Relaxed structures from a DFT study of gaseous CaH2; name: calcium dihydride

They can include metastable forms and fragments. An ion may have rearranged or come apart. Learned potentials proposed many of the starting structures.

The neutral form of CaH2 (1 Ca and 2 H atoms, singlet), relaxed in ωB97X-D3(BJ):
3
pbc="F F F"
Ca 0.003 0.007 0.003
H -1.724 0.431 1.028
H 1.72 -0.438 -1.031

The cation of CaH2 (1 Ca and 2 H atoms, charge +1, doublet), relaxed in ωB97X-D3(BJ):
3
pbc="F F F"
Ca 0.206 -0.506 -1.792
H -0.423 0.059 0.909
H 0.217 0.447 0.883

The anion of CaH2 (1 Ca and 2 H atoms, charge -1, doublet), relaxed in ωB97X-D3(BJ):
3
pbc="F F F"
Ca -0.244 0.362 -0.565
H -1.398 0.198 1.182
H 1.642 -0.559 -0.617
